Relaxed structures: P63/mmc La(0001) on P63mc GaN(0001)B

3 cells of La(0001) on 4 of GaN(0001)B, with [01-10] along [11-20]; the film is strained by −2.0% and −2.0% in the plane and +2.8% along its normal. The learned potential PET-MAD placed the film on the substrate, for up to three pairs of terminations. DFT then relaxed up to 6 Å on each side of the interface, with the rest of the substrate held and the rest of the film rigid, and the same atoms of each slab alone.

The interface (Ga36La12N36), relaxed in r2SCAN+rVV10:
84
Lattice="6.3647 0 0 3.1824 5.512 0 0 0 46.08" pbc="T T F"
Ga 3.228 1.865 6.507
Ga 6.317 1.863 6.51
Ga 4.772 4.534 6.509
N 1.591 0.916 6.785
N 4.772 0.914 6.805
N 3.172 3.68 6.802
N 6.371 3.676 6.803
Ga 4.773 0.88 8.735
Ga 3.151 3.691 8.735
Ga 6.397 3.692 8.735
Ga 1.591 0.917 8.858
N 3.186 1.838 9.404
N 6.36 1.838 9.404
N 4.773 4.587 9.404
N 7.956 4.591 9.428
Ga 3.182 1.837 11.358
Ga 6.365 1.837 11.358
Ga 4.774 4.593 11.358
Ga 7.956 4.593 11.358
N 1.591 0.919 11.997
N 4.774 0.919 11.997
N 3.182 3.675 11.997
N 6.365 3.675 11.997
Ga 1.591 0.919 13.949
Ga 4.774 0.919 13.949
Ga 3.182 3.675 13.949
Ga 6.365 3.675 13.949
N 3.182 1.837 14.588
N 6.365 1.837 14.588
N 4.774 4.593 14.588
N 7.956 4.593 14.588
Ga 3.182 1.837 16.541
Ga 6.365 1.837 16.541
Ga 4.774 4.593 16.541
Ga 7.956 4.593 16.541
N 1.591 0.919 17.18
N 4.774 0.919 17.18
N 3.182 3.675 17.18
N 6.365 3.675 17.18
Ga 1.591 0.919 19.132
Ga 4.774 0.919 19.132
Ga 3.182 3.675 19.132
Ga 6.365 3.675 19.132
N 3.182 1.837 19.771
N 6.365 1.837 19.771
N 4.774 4.593 19.771
N 7.956 4.593 19.771
Ga 3.182 1.837 21.723
Ga 6.365 1.837 21.723
Ga 4.774 4.593 21.723
Ga 7.956 4.593 21.723
N 1.591 0.919 22.363
N 4.774 0.919 22.363
N 3.182 3.675 22.363
N 6.365 3.675 22.363
Ga 1.598 0.915 24.302
Ga 4.766 0.915 24.302
Ga 3.182 3.676 24.321
Ga 6.365 3.683 24.302
N 3.182 1.828 24.947
N 6.365 1.838 24.937
N 4.782 4.599 24.947
N 7.947 4.599 24.949
Ga 3.183 1.835 26.899
Ga 6.365 1.838 26.853
Ga 4.777 4.597 26.9
Ga 7.951 4.596 26.903
N 3.182 3.676 27.414
N 1.589 0.922 27.651
N 4.776 0.922 27.652
N 6.363 3.673 27.652
Ga 3.189 3.671 29.354
La 3.173 0.01 29.531
La 6.354 1.851 29.788
La 3.158 3.681 32.049
La 4.372 1.574 33.804
La 1.178 0.23 33.867
La 7.131 3.661 33.864
La 3.123 0.069 36.9
La 6.305 1.906 36.9
La 3.123 3.744 36.9
La 5.24 0.069 39.748
La 2.057 1.906 39.748
La 5.24 3.744 39.748

The strained slab of P63/mmc La(0001) alone (La12), relaxed in r2SCAN+rVV10:
12
Lattice="6.3647 0 0 3.1824 5.512 0 0 0 22.4" pbc="T T F"
La 6.379 1.829 6.777
La 3.133 3.671 6.768
La 6.336 5.469 6.818
La 4.271 1.804 9.595
La 4.216 5.449 9.619
La 7.452 3.579 9.684
La 3.183 0.021 12.749
La 6.366 1.858 12.749
La 3.184 3.696 12.749
La 5.301 0.021 15.598
La 2.118 1.858 15.598
La 5.301 3.696 15.598

The interface (Ga36La12N36), relaxed in r2SCAN+rVV10:
84
Lattice="6.3647 0 0 3.1824 5.512 0 0 0 48" pbc="T T F"
N 3.184 5.51 7.313
Ga 1.424 0.818 8.414
Ga 4.944 0.817 8.414
Ga 3.183 3.868 8.411
N 3.182 1.832 8.84
Ga 6.364 3.672 9.012
N 6.365 1.86 9.293
N 4.795 4.577 9.292
N 7.934 4.577 9.292
Ga 3.182 1.835 10.985
Ga 6.365 1.818 11.219
Ga 4.758 4.6 11.219
Ga 7.971 4.6 11.218
N 1.62 0.933 11.781
N 4.744 0.933 11.78
N 3.182 3.638 11.78
N 6.364 3.672 11.821
Ga 1.591 0.919 13.744
Ga 4.774 0.919 13.744
Ga 3.182 3.675 13.744
Ga 6.365 3.675 13.744
N 3.182 1.837 14.383
N 6.365 1.837 14.383
N 4.774 4.593 14.383
N 7.956 4.593 14.383
Ga 3.182 1.837 16.335
Ga 6.365 1.837 16.335
Ga 4.774 4.593 16.335
Ga 7.956 4.593 16.335
N 1.591 0.919 16.974
N 4.774 0.919 16.974
N 3.182 3.675 16.974
N 6.365 3.675 16.974
Ga 1.591 0.919 18.927
Ga 4.774 0.919 18.927
Ga 3.182 3.675 18.927
Ga 6.365 3.675 18.927
N 3.182 1.837 19.566
N 6.365 1.837 19.566
N 4.774 4.593 19.566
N 7.956 4.593 19.566
Ga 3.182 1.837 21.518
Ga 6.365 1.837 21.518
Ga 4.774 4.593 21.518
Ga 7.956 4.593 21.518
N 1.591 0.919 22.157
N 4.774 0.919 22.157
N 3.182 3.675 22.157
N 6.365 3.675 22.157
Ga 1.591 0.919 24.109
Ga 4.774 0.919 24.109
Ga 3.182 3.675 24.109
Ga 6.365 3.675 24.109
N 3.182 1.837 24.748
N 6.365 1.837 24.748
N 4.774 4.593 24.748
N 7.956 4.593 24.748
Ga 3.168 1.843 26.691
Ga 6.378 1.843 26.688
Ga 4.773 4.564 26.718
Ga 7.96 4.587 26.689
N 1.589 0.901 27.311
N 4.774 0.929 27.283
N 3.166 3.664 27.361
N 6.386 3.666 27.359
Ga 1.582 0.838 29.234
Ga 4.774 0.946 29.197
Ga 6.483 3.671 29.34
Ga 3.079 3.665 29.351
N 4.774 4.548 29.897
N 3.179 1.76 29.997
N 6.36 1.773 30.01
La 4.842 0.005 31.959
La 1.639 1.937 32.02
La 4.87 3.599 32.057
La 5.902 1.988 34.867
La 2.702 0.126 34.974
La 2.726 3.798 35.197
La 0.517 0.021 38.07
La 3.699 1.859 38.07
La 6.881 3.696 38.07
La 2.634 0.021 40.919
La 5.816 1.859 40.919
La 2.634 3.696 40.919
